Relaxed point defects in CdPAs (Pna21)

Each is one defect in a periodic cell, named by the atoms that it adds and removes. Nearby atoms may have rearranged, and its site needn't be the most stable one. Unless it was free, the lattice is the bulk crystal's, which may come from another functional.

Cd in place of one P atom (As16Cd17P15, charge -3), relaxed in r2SCAN:
48
Lattice="0 11.1619 0 -10.085 5.581 0 0 5.581 10.7829" pbc="T T T"
P -1.27 3.165 0.369
P -6.186 5.123 0.399
P -1.284 8.611 0.477
P -6.294 10.786 0.606
Cd -8.36 6.089 1.291
Cd -3.455 7.709 1.429
Cd -8.568 11.694 1.439
Cd -3.35 13.339 1.39
As -10.022 9.619 2.053
As -10.051 15.253 2.124
As -4.956 4.244 2.191
As -4.955 9.835 2.287
P -3.739 5.887 3.238
P -3.713 11.528 3.202
P -8.844 13.592 3.173
Cd -8.727 7.701 3.329
Cd -1.509 4.85 3.962
Cd -6.732 14.691 4.057
Cd -6.764 9.194 4.195
Cd -1.639 10.421 4.17
As -10.077 12.535 4.837
As -5.019 12.606 4.835
As -5.055 6.933 4.88
As -0.35 12.51 5.104
P -1.196 8.581 5.909
P -6.123 10.939 5.944
P -6.301 16.46 5.892
P -1.351 14.37 5.97
Cd -8.491 17.497 6.703
Cd -3.364 7.6 6.813
Cd -8.393 11.748 6.752
Cd -3.49 13.448 6.855
As -4.796 9.896 7.54
As -9.886 15.205 7.465
As -10.015 9.734 7.562
As -5.158 15.416 7.651
P -3.671 11.564 8.598
P -8.856 13.492 8.602
P -3.833 16.987 8.648
P -8.792 19.252 8.572
Cd -1.482 10.512 9.334
Cd -6.522 8.945 9.35
Cd -1.629 16.024 9.491
Cd -6.773 14.549 9.615
As -0.108 6.963 10.221
As -10.067 18.194 10.199
As -5.074 12.455 10.26
As -5.102 18.014 10.328

Cd in place of one P atom (As16Cd17P15, charge +2, atomic moments summing to 0.5 μB), loosely relaxed in r2SCAN:
48
Lattice="0 11.1619 0 -10.085 5.581 0 0 5.581 10.7829" pbc="T T T"
P -1.325 8.716 0.486
P -6.289 10.816 0.503
P -6.275 5.27 0.6
P -1.115 3.166 0.667
Cd -8.777 5.976 0.924
Cd -8.376 12.045 1.222
Cd -3.468 7.745 1.417
Cd -3.292 13.238 1.397
As -4.944 4.15 2.174
As -0.037 9.692 2.167
As -5.089 9.83 2.273
Cd -6.87 7.077 2.768
As -9.248 8.434 2.851
P -3.736 5.822 3.156
P -3.812 11.475 3.23
P -8.871 13.638 3.16
Cd -7.191 9.669 4.068
Cd -1.625 10.599 4.139
Cd -6.672 14.543 4.078
Cd -1.705 4.995 4.359
As -5.123 6.836 4.777
As -0.054 7.061 4.841
As -0.032 12.722 4.768
As -5.036 12.555 4.912
P -1.29 8.731 5.856
P -6.327 16.347 5.866
P -6.295 10.996 5.999
P -1.233 14.273 5.961
Cd -8.49 17.416 6.733
Cd -3.478 7.812 6.808
Cd -8.503 11.919 6.819
Cd -3.398 13.303 6.885
As -0.023 9.778 7.513
As -9.984 9.728 7.563
As -5.073 9.849 7.622
As -5.04 15.401 7.567
P -3.853 17.087 8.548
P -8.926 13.71 8.571
P -8.863 19.19 8.607
P -3.821 11.464 8.657
Cd -1.716 16.005 9.389
Cd -6.698 8.976 9.537
Cd -6.731 14.611 9.474
Cd -1.672 10.417 9.562
As -0.314 7.14 10.05
As -0.161 12.621 10.217
As -5.131 12.517 10.275
As -5.07 18.076 10.295

Cd in place of one P atom (As16Cd17P15, charge -2, atomic moments summing to 0.4 μB), relaxed in r2SCAN:
48
Lattice="0 11.1619 0 -10.085 5.581 0 0 5.581 10.7829" pbc="T T T"
P -1.385 3.122 0.256
P -6.214 5.151 0.489
P -1.172 8.654 0.513
P -6.263 10.709 0.619
Cd -8.317 6.267 1.416
Cd -3.299 7.618 1.436
Cd -8.466 11.702 1.445
Cd -3.406 13.299 1.404
As -0.488 4.533 1.842
As -4.975 4.216 2.243
As -4.802 9.798 2.211
As -9.947 15.277 2.166
Cd -8.926 8.429 2.968
P -3.674 11.498 3.229
P -8.813 13.571 3.204
P -3.793 5.878 3.285
Cd -6.52 8.901 4.024
Cd -6.672 14.572 4.147
Cd -1.668 4.813 4.175
Cd -1.504 10.522 4.194
As -0.04 6.95 4.824
As -5.072 12.454 4.875
As -0.119 12.669 4.877
As -5.042 6.874 4.973
P -1.198 8.615 5.908
P -6.21 10.734 5.874
P -6.312 16.401 5.945
P -1.342 14.252 5.998
Cd -8.419 11.709 6.714
Cd -8.508 17.48 6.685
Cd -3.515 13.347 6.848
Cd -3.342 7.641 6.887
As -9.855 15.193 7.456
As -10.063 9.722 7.558
As -4.903 9.805 7.587
As -5.087 15.385 7.66
P -8.813 19.245 8.547
P -3.743 11.493 8.589
P -8.819 13.482 8.588
P -3.826 16.999 8.685
Cd -1.499 10.53 9.262
Cd -6.61 8.954 9.45
Cd -1.609 16.054 9.529
Cd -6.708 14.494 9.594
As -10.024 18.19 10.209
As -0.056 6.974 10.266
As -5.026 12.431 10.314
As -5.151 17.992 10.343

As in place of one Cd atom (As17Cd15P16, charge +3), relaxed in r2SCAN:
48
Lattice="0 11.1619 0 -10.085 5.581 0 0 5.581 10.7829" pbc="T T T"
P -1.217 8.766 0.428
P -6.259 5.187 0.475
P -6.273 10.842 0.496
P -1.261 3.14 0.57
As -8.621 6.163 1.323
Cd -8.408 11.918 1.31
Cd -3.384 7.796 1.421
Cd -3.424 13.268 1.448
As -9.881 9.675 2.059
As -5.069 4.323 2.21
As -0.058 9.78 2.179
As -4.993 9.853 2.175
P -8.838 7.909 3.083
P -8.792 13.723 3.128
P -3.737 5.925 3.156
P -3.837 11.505 3.239
Cd -1.543 4.906 3.991
Cd -6.601 8.896 4.058
Cd -6.653 14.574 4.201
Cd -1.746 10.556 4.253
As -0.058 7.116 4.735
As -0.039 12.547 4.826
As -5.015 6.877 4.879
As -5.143 12.461 4.925
P -1.24 14.249 5.795
P -1.215 8.716 5.919
P -6.334 10.757 5.878
P -6.21 16.393 5.933
Cd -8.506 11.806 6.688
Cd -3.401 7.762 6.792
Cd -3.406 13.289 6.797
Cd -8.406 17.379 6.756
As -10.044 9.687 7.459
As -5.03 9.822 7.58
As -9.989 15.267 7.589
As -4.913 15.429 7.613
P -8.892 19.185 8.533
P -3.842 11.492 8.636
P -8.779 13.601 8.591
P -3.787 17.155 8.613
Cd -6.714 8.944 9.411
Cd -1.653 16.048 9.363
Cd -1.659 10.496 9.482
Cd -6.631 14.636 9.476
As -0.079 12.629 10.224
As -0.082 7.048 10.263
As -5.097 12.536 10.31
As -5.09 18.114 10.297

As in place of one Cd atom (As17Cd15P16, charge -1), loosely relaxed in r2SCAN:
48
Lattice="0 11.1619 0 -10.085 5.581 0 0 5.581 10.7829" pbc="T T T"
P -1.323 3.177 0.522
P -6.265 5.139 0.455
P -1.247 8.643 0.531
P -6.248 10.799 0.525
Cd -8.427 11.845 1.323
As -8.208 6.988 1.372
Cd -3.443 7.651 1.367
Cd -3.437 13.279 1.467
As -9.825 15.265 1.996
As -0.154 4.372 2.108
As -5.013 4.2 2.173
As -4.957 9.787 2.193
P -8.971 8.341 3.099
P -3.876 5.891 3.22
P -3.735 11.423 3.221
P -8.855 13.556 3.194
Cd -1.434 10.49 3.919
Cd -6.691 9.026 4.064
Cd -6.69 14.544 4.074
Cd -1.738 4.976 4.173
As -5.073 12.453 4.848
As -0.075 12.718 4.757
As -5.208 6.873 4.878
As -0.089 7.01 4.866
P -1.277 8.701 5.833
P -6.284 10.809 5.888
P -1.269 14.304 5.909
P -6.324 16.329 5.932
Cd -3.449 7.693 6.74
Cd -8.525 17.386 6.69
Cd -8.465 11.812 6.773
Cd -3.438 13.294 6.777
As -4.989 9.785 7.54
As -10.035 15.246 7.513
As -10.018 9.713 7.553
As -5.013 15.363 7.627
P -3.739 11.428 8.517
P -8.842 19.182 8.544
P -8.841 13.61 8.597
P -3.76 17.029 8.586
Cd -1.593 10.492 9.423
Cd -6.643 8.934 9.461
Cd -1.585 16.048 9.541
Cd -6.659 14.462 9.637
As -5.046 12.344 10.222
As -0.053 12.599 10.191
As -5.057 18.039 10.279
As -10.04 12.677 10.444

As in place of one Cd atom (As17Cd15P16, charge -3), relaxed in r2SCAN:
48
Lattice="0 11.1619 0 -10.085 5.581 0 0 5.581 10.7829" pbc="T T T"
P -1.171 2.978 0.478
P -6.358 5.123 0.502
P -1.321 8.575 0.464
P -6.285 10.749 0.486
Cd -3.514 7.637 1.322
Cd -8.468 11.784 1.324
Cd -3.362 13.23 1.399
As -9.92 15.263 1.932
As -8.041 6.912 1.988
As -4.981 4.17 2.131
As -0.205 4.341 2.083
As -4.982 9.791 2.186
P -8.903 13.566 3.139
P -3.887 5.891 3.183
P -3.783 11.452 3.211
P -9.03 8.444 3.337
Cd -1.453 10.539 3.869
Cd -6.762 14.646 3.995
Cd -6.654 8.984 4.08
Cd -1.752 4.983 4.165
As -0.097 7.009 4.845
As -0.176 12.774 4.827
As -5.144 6.893 4.89
As -5.134 12.472 4.859
P -1.297 8.74 5.754
P -6.296 10.79 5.905
P -6.365 16.39 5.878
P -1.374 14.367 5.99
Cd -8.55 17.467 6.637
Cd -3.403 7.684 6.764
Cd -8.466 11.856 6.769
Cd -3.495 13.256 6.833
As -10.059 15.329 7.383
As -10.081 9.77 7.602
As -4.998 9.761 7.553
As -4.994 15.438 7.567
P -8.914 13.646 8.519
P -8.898 19.204 8.544
P -3.776 11.396 8.587
P -3.737 17.052 8.624
Cd -1.579 10.36 9.415
Cd -6.694 14.487 9.44
Cd -6.689 8.938 9.477
Cd -1.499 16.246 9.704
As -5.177 12.334 10.229
As -0.089 12.53 10.177
As -5.098 18.029 10.29
As -9.714 12.519 10.582

As in place of one Cd atom (As17Cd15P16, charge +2, atomic moments summing to 0.6 μB), loosely relaxed in r2SCAN:
48
Lattice="0 11.1619 0 -10.085 5.581 0 0 5.581 10.7829" pbc="T T T"
P -6.177 5.149 0.444
P -1.23 8.763 0.436
P -6.276 10.821 0.498
P -1.286 3.154 0.562
Cd -8.413 11.914 1.313
As -8.614 6.189 1.366
Cd -3.393 7.77 1.411
Cd -3.435 13.275 1.451
As -9.948 9.715 2.075
As -4.972 4.277 2.2
As -5.005 9.824 2.177
As -0.076 9.798 2.185
P -8.911 7.952 3.118
P -8.794 13.747 3.117
P -3.741 5.932 3.185
P -3.835 11.479 3.227
Cd -1.553 4.952 4.026
Cd -6.657 8.911 4.05
Cd -6.627 14.608 4.128
Cd -1.74 10.547 4.259
As -0.025 7.129 4.749
As -5.052 6.898 4.869
As -5.151 12.463 4.885
As -0.089 12.586 4.854
P -1.258 14.293 5.835
P -1.201 8.71 5.94
P -6.323 10.762 5.869
P -6.247 16.405 5.909
Cd -8.479 11.813 6.707
Cd -3.402 7.739 6.78
Cd -3.436 13.312 6.767
Cd -8.434 17.391 6.756
As -10.03 9.71 7.483
As -4.993 9.818 7.549
As -9.96 15.249 7.61
As -4.964 15.418 7.591
P -8.869 19.205 8.541
P -3.795 11.489 8.574
P -8.79 13.562 8.632
P -3.793 17.109 8.593
Cd -6.66 8.936 9.406
Cd -1.653 16.051 9.378
Cd -1.636 10.498 9.466
Cd -6.622 14.582 9.5
As -0.07 12.647 10.216
As -0.101 7.028 10.316
As -5.051 12.486 10.275
As -5.077 18.08 10.287

As in place of one Cd atom (As17Cd15P16, charge -2, atomic moments summing to 0.4 μB), loosely relaxed in r2SCAN:
48
Lattice="0 11.1619 0 -10.085 5.581 0 0 5.581 10.7829" pbc="T T T"
P -1.274 3.088 0.486
P -6.284 5.124 0.455
P -1.259 8.595 0.506
P -6.261 10.762 0.51
Cd -8.444 11.804 1.327
Cd -3.449 7.627 1.351
Cd -3.409 13.245 1.445
As -8.129 7.09 1.616
As -9.868 15.271 1.962
As -0.243 4.411 2.079
As -4.987 4.188 2.151
As -4.964 9.767 2.193
P -3.887 5.9 3.212
P -9.02 8.45 3.177
P -3.759 11.42 3.216
P -8.885 13.564 3.159
Cd -1.438 10.507 3.895
Cd -6.714 14.569 4.032
Cd -6.691 9.01 4.079
Cd -1.756 4.994 4.19
As -5.101 12.458 4.845
As -0.089 12.735 4.768
As -5.204 6.877 4.886
As -0.074 7.002 4.865
P -1.266 8.718 5.803
P -6.278 10.799 5.898
P -1.297 14.319 5.919
P -6.344 16.335 5.909
Cd -3.427 7.69 6.731
Cd -8.522 17.431 6.667
Cd -8.456 11.824 6.779
Cd -3.452 13.283 6.774
As -4.967 9.773 7.537
As -10.012 15.274 7.458
As -10.051 9.738 7.565
As -4.989 15.395 7.598
P -3.728 11.422 8.517
P -8.855 19.203 8.539
P -8.852 13.613 8.582
P -3.743 17.046 8.599
Cd -1.573 10.438 9.399
Cd -6.64 8.929 9.461
Cd -6.646 14.444 9.574
Cd -1.558 16.11 9.613
As -5.065 12.321 10.219
As -0.05 12.556 10.177
As -5.076 18.022 10.29
As -9.892 12.586 10.551

As in place of one P atom (As17Cd16P15, charge +2), loosely relaxed in r2SCAN:
48
Lattice="0 11.1619 0 -10.085 5.581 0 0 5.581 10.7829" pbc="T T T"
P -1.309 3.106 0.449
P -6.197 5.217 0.514
P -1.258 8.712 0.51
P -6.301 10.814 0.502
Cd -8.53 5.885 1.013
Cd -8.37 12.002 1.33
Cd -3.424 7.733 1.397
Cd -3.455 13.299 1.425
As -10.047 9.827 1.905
As -4.976 4.23 2.227
As -0.013 9.72 2.208
As -5.008 9.835 2.172
P -3.8 5.919 3.207
P -3.83 11.498 3.215
P -8.842 13.669 3.206
As -9.221 8.769 3.831
Cd -1.579 5.059 4.065
Cd -1.758 10.409 4.112
Cd -6.676 14.604 4.123
Cd -6.507 9.053 4.185
As -5.078 6.89 4.899
As -0.015 7.068 4.866
As -5.102 12.516 4.893
As -0.167 12.512 4.927
P -1.234 8.701 5.923
P -1.237 14.323 5.908
P -6.298 16.405 5.906
P -6.25 10.862 5.972
Cd -3.406 7.754 6.845
Cd -8.447 11.823 6.793
Cd -3.468 13.345 6.825
Cd -8.445 17.428 6.803
As -9.984 15.299 7.532
As -10.024 9.726 7.573
As -4.941 9.86 7.614
As -5.007 15.437 7.585
P -3.747 11.52 8.626
P -8.843 13.63 8.588
P -3.805 17.081 8.607
P -8.829 19.239 8.594
Cd -1.574 10.529 9.436
Cd -6.63 9.006 9.472
Cd -6.678 14.584 9.493
Cd -1.669 16.051 9.469
As -0.121 7.041 10.173
As -0.049 12.654 10.24
As -5.08 12.506 10.276
As -5.105 18.066 10.277

P in place of one Cd atom (As16Cd15P17, charge +1), loosely relaxed in r2SCAN:
48
Lattice="0 11.1619 0 -10.085 5.581 0 0 5.581 10.7829" pbc="T T T"
P -1.249 8.777 0.442
P -6.162 5.276 0.539
P -6.296 10.795 0.496
P -1.357 3.188 0.554
Cd -8.411 11.948 1.327
P -8.874 6.24 1.45
Cd -3.399 7.731 1.395
Cd -3.458 13.231 1.465
As -9.993 9.717 2.064
As -4.857 4.247 2.163
As -5.034 9.777 2.167
As -0.192 9.851 2.232
P -9.037 7.863 3.053
P -8.813 13.83 3.104
P -3.712 5.926 3.208
P -3.868 11.425 3.238
Cd -1.523 4.99 4.047
Cd -6.716 8.831 3.998
Cd -6.586 14.669 4.018
Cd -1.813 10.505 4.358
As -5.224 12.435 4.844
As -10.056 12.732 4.763
As -5.051 6.896 4.867
As -0.15 12.564 4.897
P -6.349 10.711 5.85
P -1.268 14.313 5.847
P -6.269 16.404 5.888
P -1.158 8.682 6.012
Cd -3.486 13.331 6.69
Cd -3.408 7.73 6.794
Cd -8.454 11.811 6.753
Cd -8.425 17.429 6.782
As -10.028 9.721 7.498
As -4.987 9.8 7.54
As -5.008 15.406 7.578
As -9.872 15.199 7.665
P -3.715 11.471 8.452
P -3.814 17.08 8.589
P -8.819 19.257 8.572
P -8.779 13.486 8.737
Cd -1.591 10.511 9.424
Cd -1.668 16.053 9.382
Cd -6.622 9.075 9.538
Cd -6.564 14.477 9.55
As -4.944 12.415 10.214
As -0.054 12.686 10.22
As -5.103 18.06 10.28
As -0.176 7.007 10.435

P in place of one Cd atom (As16Cd15P17, charge -1), loosely relaxed in r2SCAN:
48
Lattice="0 11.1619 0 -10.085 5.581 0 0 5.581 10.7829" pbc="T T T"
P -1.365 3.213 0.518
P -6.29 5.137 0.516
P -1.229 8.65 0.541
P -6.251 10.779 0.509
Cd -8.429 11.834 1.315
P -8.308 7.145 1.359
Cd -3.422 7.638 1.372
Cd -3.44 13.257 1.478
As -9.813 15.273 2.005
As -0.206 4.411 2.103
As -4.989 4.182 2.181
As -4.958 9.769 2.177
P -8.986 8.336 2.984
P -3.871 5.886 3.228
P -3.74 11.396 3.222
P -8.84 13.559 3.19
Cd -1.433 10.479 3.934
Cd -6.703 8.989 4.027
Cd -6.673 14.542 4.076
Cd -1.747 4.976 4.201
As -0.059 12.708 4.726
As -5.087 12.426 4.844
As -5.203 6.873 4.877
As -0.081 7.014 4.862
P -1.256 8.701 5.856
P -6.305 10.779 5.87
P -1.258 14.283 5.897
P -6.309 16.328 5.939
Cd -3.447 7.707 6.74
Cd -8.513 17.398 6.682
Cd -8.47 11.806 6.776
Cd -3.433 13.267 6.76
As -10.02 9.707 7.55
As -5.014 9.772 7.543
As -10.006 15.245 7.531
As -4.972 15.368 7.614
P -3.776 11.424 8.518
P -8.836 19.185 8.546
P -8.823 13.599 8.617
P -3.743 17.045 8.592
Cd -1.607 10.51 9.393
Cd -6.647 8.953 9.501
Cd -6.609 14.452 9.59
Cd -1.571 16.053 9.556
As -0.053 12.6 10.186
As -5.056 12.323 10.258
As -5.062 18.032 10.28
As -10.023 12.721 10.527

P in place of one Cd atom (As16Cd15P17, charge -3), loosely relaxed in r2SCAN:
48
Lattice="0 11.1619 0 -10.085 5.581 0 0 5.581 10.7829" pbc="T T T"
P -1.4 8.551 0.395
P -1.183 3 0.501
P -6.317 5.092 0.476
P -6.277 10.749 0.494
Cd -3.555 7.605 1.334
Cd -8.432 11.827 1.375
Cd -3.392 13.261 1.46
As -10.052 15.237 1.885
As -10.051 9.715 2.136
As -5.052 4.131 2.215
P -8.008 6.705 2.169
As -4.981 9.774 2.182
P -8.89 13.673 3.12
P -3.821 5.823 3.172
P -3.795 11.428 3.242
P -8.9 8.172 3.436
Cd -7.362 15.747 3.646
Cd -1.505 10.48 3.902
Cd -1.618 4.941 4.081
Cd -6.592 8.959 4.124
As -0.026 7.029 4.816
As -5.249 12.501 4.753
As -5.002 6.909 4.915
As -0.212 12.67 4.925
P -1.23 8.705 5.817
P -6.231 10.78 5.913
P -6.313 16.489 5.903
P -1.379 14.344 5.98
Cd -8.425 11.79 6.733
Cd -3.581 13.257 6.709
Cd -8.517 17.439 6.727
Cd -3.333 7.677 6.825
As -10 15.257 7.474
As -10.048 9.713 7.575
As -4.946 9.746 7.568
As -5.018 15.427 7.554
P -3.754 11.428 8.557
P -8.874 13.558 8.551
P -3.737 17.019 8.623
P -8.874 19.185 8.583
Cd -1.582 10.387 9.439
Cd -6.638 8.909 9.47
Cd -6.672 14.481 9.457
Cd -1.506 16.2 9.593
As -5.17 12.319 10.216
As -0.074 12.526 10.205
As -5.062 18.006 10.291
As -9.843 12.523 10.462

P in place of one Cd atom (As16Cd15P17, charge -5), loosely relaxed in r2SCAN:
48
Lattice="0 11.1619 0 -10.085 5.581 0 0 5.581 10.7829" pbc="T T T"
P -1.254 3.093 0.338
P -1.396 8.584 0.372
P -6.338 10.817 0.468
P -6.755 5.423 1.225
Cd -3.594 7.603 1.153
Cd -8.632 11.766 1.227
Cd -3.471 13.39 1.294
As -0.127 4.22 2
As -9.907 15.358 1.951
As -4.977 9.835 2.132
As -5.026 4.262 2.295
P -8.776 7.767 2.923
P -3.774 11.508 3.14
P -8.895 13.564 3.078
P -7.982 16.788 3.065
P -3.827 5.971 3.229
Cd -1.655 4.984 3.947
Cd -1.488 10.53 3.886
Cd -6.761 8.938 3.988
Cd -6.791 14.618 4.174
As -0.113 7.046 4.76
As -5.153 12.464 4.811
As -10.058 18.239 4.768
As -5.127 6.909 4.934
P -1.234 14.336 5.741
P -1.243 8.748 5.82
P -6.283 10.761 5.847
P -6.208 16.344 6.035
Cd -8.472 11.815 6.674
Cd -3.383 13.297 6.656
Cd -8.393 17.512 6.734
Cd -3.454 7.815 6.791
As -0.028 4.212 7.444
As -9.881 15.252 7.429
As -5.048 9.834 7.635
As -4.822 15.457 7.681
P -3.725 11.521 8.441
P -8.831 19.377 8.519
P -8.788 13.561 8.558
P -3.728 17.204 8.693
Cd -1.579 10.446 9.271
Cd -6.5 14.402 9.532
Cd -1.52 16.207 9.585
Cd -6.889 9.476 9.83
As -0.106 12.627 10.028
As -5.27 12.14 10.235
As -5.259 18.158 10.238
As -9.876 12.545 10.402

P in place of one Cd atom (As16Cd15P17, charge +2, atomic moments summing to 0.5 μB), loosely relaxed in r2SCAN:
48
Lattice="0 11.1619 0 -10.085 5.581 0 0 5.581 10.7829" pbc="T T T"
P -1.221 8.798 0.437
P -6.132 5.163 0.453
P -6.285 10.821 0.49
P -1.317 3.177 0.567
Cd -8.402 11.953 1.314
P -8.794 6.24 1.402
Cd -3.372 7.779 1.412
Cd -3.442 13.253 1.463
As -9.927 9.691 2.059
As -4.935 4.288 2.195
As -5.019 9.812 2.162
As -0.112 9.872 2.201
P -8.955 7.847 3.037
P -8.789 13.815 3.098
P -3.702 5.938 3.187
P -3.856 11.458 3.234
Cd -1.506 4.964 4.015
Cd -6.672 8.846 4.007
Cd -6.608 14.625 4.109
Cd -1.786 10.529 4.315
As -10.077 12.739 4.736
As -5.028 6.892 4.867
As -5.185 12.446 4.876
As -0.108 12.553 4.863
P -6.343 10.727 5.849
P -1.255 14.291 5.816
P -6.239 16.405 5.904
P -1.175 8.7 5.972
Cd -8.47 11.817 6.717
Cd -3.448 13.319 6.734
Cd -3.395 7.74 6.785
Cd -8.422 17.398 6.763
As -10.031 9.714 7.469
As -4.997 9.809 7.539
As -9.919 15.224 7.643
As -4.967 15.417 7.59
P -3.777 11.486 8.535
P -8.864 19.221 8.543
P -3.796 17.109 8.592
P -8.783 13.524 8.686
Cd -6.655 8.961 9.425
Cd -1.623 10.508 9.448
Cd -1.654 16.059 9.367
Cd -6.603 14.55 9.515
As -0.069 12.672 10.225
As -5 12.478 10.265
As -5.081 18.081 10.285
As -0.133 7.02 10.398

P in place of one Cd atom (As16Cd15P17, charge -2, atomic moments summing to 0.5 μB), loosely relaxed in r2SCAN:
48
Lattice="0 11.1619 0 -10.085 5.581 0 0 5.581 10.7829" pbc="T T T"
P -1.382 8.612 0.434
P -1.218 3.02 0.502
P -6.279 5.104 0.462
P -6.293 10.768 0.493
Cd -3.54 7.639 1.342
Cd -8.45 11.833 1.377
Cd -3.4 13.233 1.458
As -10.055 15.283 1.928
As -10.038 9.696 2.146
As -5.007 4.149 2.193
P -7.709 6.72 2.156
As -5.011 9.782 2.185
P -8.897 13.695 3.119
P -3.8 5.846 3.172
P -3.816 11.424 3.248
P -8.918 8.094 3.362
Cd -7.27 15.644 3.655
Cd -1.557 10.445 3.944
Cd -1.605 4.952 4.078
Cd -6.631 8.971 4.134
As -5.275 12.509 4.741
As -0.013 7.047 4.822
As -5.006 6.925 4.896
As -0.208 12.638 4.907
P -1.21 8.699 5.874
P -6.243 10.783 5.901
P -6.307 16.511 5.906
P -1.368 14.318 5.951
Cd -8.437 11.765 6.741
Cd -3.59 13.255 6.673
Cd -3.346 7.688 6.819
Cd -8.522 17.423 6.758
As -9.97 15.228 7.545
As -5.045 15.411 7.543
As -10.058 9.699 7.557
As -4.964 9.746 7.561
P -3.761 11.432 8.534
P -8.86 13.52 8.603
P -3.778 17.016 8.594
P -8.891 19.187 8.594
Cd -6.656 8.915 9.46
Cd -1.602 10.417 9.452
Cd -6.671 14.489 9.485
Cd -1.55 16.171 9.538
As -5.132 12.344 10.202
As -0.108 12.56 10.224
As -5.079 18.013 10.277
As -9.952 12.523 10.432

P in place of one Cd atom (As16Cd15P17, charge -4, atomic moments summing to 0.5 μB), loosely relaxed in r2SCAN:
48
Lattice="0 11.1619 0 -10.085 5.581 0 0 5.581 10.7829" pbc="T T T"
P -1.271 3.07 0.354
P -1.408 8.587 0.375
P -6.333 10.823 0.462
P -6.76 5.502 1.167
Cd -3.606 7.619 1.164
Cd -8.602 11.779 1.24
Cd -3.507 13.377 1.29
As -9.953 15.343 1.922
As -0.008 4.093 2.004
As -4.977 9.849 2.124
As -5.068 4.289 2.243
P -8.018 16.874 3.01
P -8.742 7.816 3.096
P -8.907 13.59 3.068
P -3.79 5.936 3.189
P -3.791 11.524 3.153
Cd -1.592 4.946 3.918
Cd -1.509 10.517 3.884
Cd -6.659 8.961 4.033
Cd -6.775 14.612 4.127
As -0.097 7.047 4.762
As -5.157 12.477 4.826
As -0.006 12.629 4.84
As -5.05 6.906 4.905
P -1.238 8.742 5.821
P -1.239 14.334 5.773
P -6.279 10.771 5.871
P -6.212 16.375 5.967
Cd -8.482 11.806 6.687
Cd -3.397 13.312 6.672
Cd -3.43 7.807 6.807
Cd -8.38 17.484 6.775
As -0.012 4.188 7.468
As -9.904 15.246 7.454
As -5.035 9.829 7.644
As -4.874 15.452 7.636
P -3.718 11.521 8.445
P -8.798 13.564 8.561
P -8.829 19.343 8.55
P -3.763 17.175 8.666
Cd -1.589 10.445 9.296
Cd -6.52 14.424 9.52
Cd -1.563 16.178 9.547
Cd -6.879 9.477 9.818
As -0.116 12.615 10.062
As -5.253 12.187 10.208
As -5.263 18.158 10.218
As -9.952 12.543 10.357

One interstitial Cd atom (As32Cd33P32, charge +2), relaxed in r2SCAN:
97
Lattice="-10.085 0 10.7829 10.085 0 10.7829 -10.085 11.1619 0" pbc="T T T"
As -4.949 4.241 2.187
As -10.082 9.758 2.156
P -3.738 5.891 3.199
P -8.901 8.102 3.258
Cd -6.34 8.841 3.888
Cd -6.652 3.425 4.076
Cd -1.571 4.903 4.097
Cd -11.812 10.475 4.087
As -0.024 1.441 4.846
As -5.123 1.333 4.871
As -5 6.849 4.913
As -10.23 6.981 4.86
Cd -8.667 9.906 5.217
P -1.225 3.093 5.916
P -6.276 5.22 5.896
P -11.442 8.628 5.896
P -6.217 10.854 5.895
Cd -8.481 6.164 6.743
Cd -3.435 2.154 6.764
Cd -3.355 7.727 6.835
Cd 1.882 1.083 6.851
As -10.035 9.65 7.512
As -10.042 4.108 7.551
As 0.015 4.187 7.559
As -4.968 4.258 7.572
As -15.069 9.832 7.563
As -4.981 9.807 7.588
P -3.8 0.348 8.566
P 6.27 0.333 8.587
P -8.84 2.454 8.586
P -3.805 5.935 8.615
P -8.826 7.984 8.551
P 1.227 2.618 8.695
Cd -6.671 3.445 9.464
Cd 3.474 3.471 9.538
Cd -11.712 4.93 9.467
Cd -1.643 4.96 9.514
Cd -16.744 9.021 9.472
Cd -6.688 9 9.493
Cd -1.62 10.53 9.455
Cd -11.731 10.588 9.527
As -5.097 1.354 10.228
As -10.148 1.463 10.247
As -10.136 7.034 10.223
As 4.966 1.316 10.255
As -0.046 1.484 10.283
As -15.183 6.924 10.27
As -5.119 6.917 10.269
As -0.066 7.07 10.289
P -11.297 8.722 11.243
P -11.331 3.131 11.277
P -1.239 3.148 11.297
P -6.303 5.237 11.284
P 3.824 5.264 11.342
P -1.276 8.727 11.286
P -16.358 10.841 11.263
P -6.301 10.808 11.29
Cd -8.447 0.661 12.136
Cd 6.667 2.138 12.145
Cd -3.426 2.177 12.144
Cd -13.431 7.662 12.135
Cd 1.635 0.651 12.196
Cd -8.463 6.238 12.163
Cd 1.613 6.195 12.156
Cd -3.443 7.732 12.182
As -14.935 9.877 12.825
As -10.013 4.114 12.933
As -4.987 4.256 12.941
As -10.021 9.706 12.936
As 0.048 4.129 12.983
As -4.994 9.83 12.959
P -3.751 0.371 13.954
P 6.251 0.359 13.974
P -8.821 2.452 13.956
P 1.248 2.458 13.994
P -3.825 5.927 13.987
P -8.849 8.033 13.973
Cd -6.675 3.473 14.84
Cd -1.704 4.853 14.859
Cd -6.685 9.026 14.862
Cd -11.684 10.516 14.858
As -5.09 1.356 15.577
As -5.157 6.899 15.637
As -10.143 7.042 15.649
As -0.051 1.448 15.651
P -1.254 3.098 16.678
P -6.309 5.219 16.693
P -11.314 8.721 16.674
P -6.292 10.814 16.684
Cd 1.628 0.647 17.568
Cd -3.437 2.13 17.552
Cd -8.459 6.26 17.566
Cd -3.533 7.682 17.581
As -4.991 4.228 18.35
As -10.015 9.708 18.349
P -3.818 5.896 19.392
P -8.839 8.042 19.394
